Relaxed crystal structures

HfCl (R-3m), relaxed in r2SCAN:
{"group": "R-3m", "cell": {"a": 3.382, "c": 27.418}, "sites": [["Hf", "6c", 0, 0, 0.2083], ["Cl", "6c", 0, 0, 0.3949]]}

KBa (R-3m), relaxed in r2SCAN:
{"group": "R-3m", "cell": {"a": 4.648, "c": 46.666}, "sites": [["K", "6c", 0, 0, 0.1236], ["Ba", "6c", 0, 0, 0.3716]]}

BaGa (R-3m), relaxed in r2SCAN:
{"group": "R-3m", "cell": {"a": 4.449, "c": 27.605}, "sites": [["Ba", "6c", 0, 0, 0.0863], ["Ga", "6c", 0, 0, 0.3333]]}

CaGa (R-3m), relaxed in r2SCAN:
{"group": "R-3m", "cell": {"a": 4.244, "c": 22.679}, "sites": [["Ca", "6c", 0, 0, 0.091], ["Ga", "6c", 0, 0, 0.3269]]}

YB (R-3m), relaxed in r2SCAN:
{"group": "R-3m", "cell": {"a": 3.345, "c": 21.359}, "sites": [["Y", "6c", 0, 0, 0.0875], ["B", "6c", 0, 0, 0.3327]]}

PrTh (R-3m), relaxed in r2SCAN:
{"group": "R-3m", "cell": {"a": 3.643, "c": 35.725}, "sites": [["Pr", "6c", 0, 0, 0.1212], ["Th", "6c", 0, 0, 0.2939]]}

CaY (R-3m), relaxed in r2SCAN:
{"group": "R-3m", "cell": {"a": 3.743, "c": 37.012}, "sites": [["Ca", "6c", 0, 0, 0.2116], ["Y", "6c", 0, 0, 0.3713]]}
